Relaxed crystal structures

NiSbAs (Pmn21), relaxed in r2SCAN+rVV10:
{"group": "Pmn2_1", "cell": {"a": 3.721, "b": 4.908, "c": 6.041}, "sites": [["Ni", "2a", 0, 0.2249, 0], ["Sb", "2a", 0, 0.4618, 0.3688], ["As", "2a", 0, 0.0339, 0.6415]]}

Ce3SbAs2 (Immm), relaxed in r2SCAN+rVV10:
{"group": "Immm", "cell": {"a": 4.362, "b": 6.209, "c": 13.144}, "sites": [["Ce", "2a", 0, 0, 0], ["Ce", "4i", 0, 0, 0.3236], ["Sb", "2d", 0.5, 0, 0.5], ["As", "4j", 0.5, 0, 0.1645]]}

Th3Sb2As2 (I213), relaxed in r2SCAN+rVV10:
{"group": "I2_13", "cell": {"a": 9.149}, "sites": [["Th", "12b", 0.3885, 0, 0.25], ["Sb", "8a", 0.0843, 0.0843, 0.0843], ["As", "8a", 0.3256, 0.3256, 0.3256]]}

Zr5Sb3As (P63/mcm), relaxed in r2SCAN+rVV10:
{"group": "P6_3/mcm", "cell": {"a": 8.606, "c": 5.922}, "sites": [["Zr", "4d", "1/3", "2/3", 0], ["Zr", "6g", 0.263, 0, 0.25], ["Sb", "6g", 0.6046, 0, 0.25], ["As", "2b", 0, 0, 0]]}

PdSbAs (Pmn21), relaxed in r2SCAN+rVV10:
{"group": "Pmn2_1", "cell": {"a": 3.942, "b": 5.081, "c": 6.31}, "sites": [["Pd", "2a", 0, 0.2319, 0], ["Sb", "2a", 0, 0.4523, 0.3772], ["As", "2a", 0, 0.0412, 0.6342]]}

Ce5Sb4As (I4/mmm), relaxed in r2SCAN+rVV10:
{"group": "I4/mmm", "cell": {"a": 4.514, "c": 31.855}, "sites": [["Ce", "2a", 0, 0, 0], ["Ce", "4e", 0, 0, 0.2], ["Ce", "4e", 0, 0, 0.4042], ["Sb", "4e", 0, 0, 0.0994], ["Sb", "4e", 0, 0, 0.3015], ["As", "2b", 0, 0, 0.5]]}

NiSbAs (P213), relaxed in r2SCAN+rVV10:
{"group": "P2_13", "cell": {"a": 5.987}, "sites": [["Ni", "4a", 0.0122, 0.0122, 0.0122], ["Sb", "4a", 0.3735, 0.3735, 0.3735], ["As", "4a", 0.6276, 0.6276, 0.6276]]}
